Relaxed surfaces of Sc6CN2 (C2/m)

Miller indices refer to the conventional cell with roughly a = 14.3 Å, b = 3.3 Å, c = 6.6 Å, beta = 104.0°. A slab's termination, or an adsorbate's site, needn't be the most stable one. Unless it was free, the lattice is the bulk crystal's, which may come from another functional.

A (20-1) slab (3 C, 6 N and 18 Sc atoms), relaxed in r2SCAN:
27
Lattice="3.2566 0 0 1.6283 8.4493 0 0 0 28.1496" pbc="T T F"
Sc 1.628 0.973 7.432
Sc 3.257 3.777 7.455
Sc 1.628 6.533 7.47
C 0 0 8.647
N 1.628 2.842 8.713
N 3.257 5.61 8.719
Sc 3.257 1.896 9.894
Sc 1.628 4.688 9.902
Sc 3.257 7.502 9.911
Sc 3.257 0.002 12.848
Sc 1.628 2.797 12.849
Sc 3.257 5.642 12.834
N 3.257 1.844 14.072
C 1.628 4.69 14.075
N 3.257 7.537 14.077
Sc 1.628 0.929 15.302
Sc 3.257 3.739 15.316
Sc 1.628 6.584 15.301
Sc 3.257 1.879 18.239
Sc 1.628 4.693 18.248
Sc 3.257 7.485 18.256
N 3.257 3.77 19.431
N 1.628 6.539 19.437
C 1.628 0.931 19.503
Sc 1.628 2.848 20.679
Sc 3.257 5.604 20.694
Sc 1.628 8.408 20.718

A (40-1) slab (3 C, 6 N and 18 Sc atoms), relaxed in r2SCAN with the first 11 atoms held:
27
Lattice="3.2566 0 0 1.6283 13.3442 0 0 0 25.4787" pbc="T T F"
Sc 1.628 1.819 10.861
Sc 1.628 9.857 11.206
N 3.257 0.486 11.61
Sc 3.257 4.374 11.987
Sc 3.257 12.468 12.342
N 1.628 3.012 12.719
Sc 1.628 6.985 13.123
Sc 3.257 1.679 13.468
C 3.257 5.614 13.87
Sc 3.257 9.549 14.273
Sc 1.628 4.243 14.617
Sc 1.628 7.338 7.597
N 3.257 5.972 8.341
Sc 3.257 9.866 8.581
Sc 1.628 4.721 9.001
N 1.628 8.567 9.367
Sc 1.628 12.607 9.711
Sc 3.257 7.253 10.152
C 3.257 11.231 10.392
N 1.628 8.233 14.991
Sc 1.628 12.116 15.336
Sc 3.257 6.893 15.75
N 3.257 10.779 16.09
Sc 1.628 1.373 16.527
Sc 1.628 9.428 16.886
C 3.257 0.02 17.158
Sc 3.257 12.029 17.921

A (100) slab (2 C, 4 N and 12 Sc atoms), relaxed in r2SCAN:
18
Lattice="3.2566 0 0 0 6.5695 0 0 0 26.6044" pbc="T T F"
Sc 0 6.555 7.53
N 1.628 1.408 7.57
Sc 0 2.965 7.642
Sc 1.628 1.522 9.821
C 0 3.084 9.83
Sc 1.628 4.647 9.892
Sc 0 3.187 12.101
N 1.628 4.729 12.167
Sc 0 6.243 12.229
Sc 1.628 4.791 14.376
N 0 6.305 14.438
Sc 1.628 1.277 14.504
Sc 0 6.386 16.712
C 1.628 1.381 16.774
Sc 0 2.943 16.784
Sc 1.628 1.5 18.962
N 0 3.057 19.035
Sc 1.628 4.479 19.074

A (10-1) slab (4 C, 8 N and 24 Sc atoms), relaxed in r2SCAN:
36
Lattice="3.2566 0 0 0 14.2015 0 0 0 27.5287" pbc="T T F"
Sc 0 7.07 7.57
N 0 9.057 8.256
Sc 0 11.067 8.287
Sc 1.628 4.209 8.496
C 1.628 6.442 8.905
Sc 0 1.562 9.509
Sc 1.628 8.67 9.531
N 0 3.769 9.948
Sc 0 5.945 10.463
Sc 1.628 13.126 10.643
N 1.628 1.18 10.999
Sc 1.628 3.352 11.422
Sc 0 10.583 11.804
C 0 12.79 12.186
Sc 0 0.811 12.512
Sc 1.628 7.97 12.799
N 1.628 10.158 13.281
Sc 1.628 12.402 13.7
Sc 0 5.315 13.829
N 0 7.56 14.248
Sc 0 9.748 14.73
Sc 1.628 2.706 15.017
C 1.628 4.928 15.343
Sc 1.628 7.135 15.725
Sc 0 0.164 16.106
N 0 2.336 16.529
Sc 0 4.591 16.886
Sc 1.628 11.773 17.066
N 1.628 13.948 17.58
Sc 1.628 1.954 18.019
Sc 0 9.047 17.997
C 0 11.276 18.623
Sc 0 13.509 19.033
Sc 1.628 6.65 19.242
N 1.628 8.661 19.273
Sc 1.628 10.648 19.959
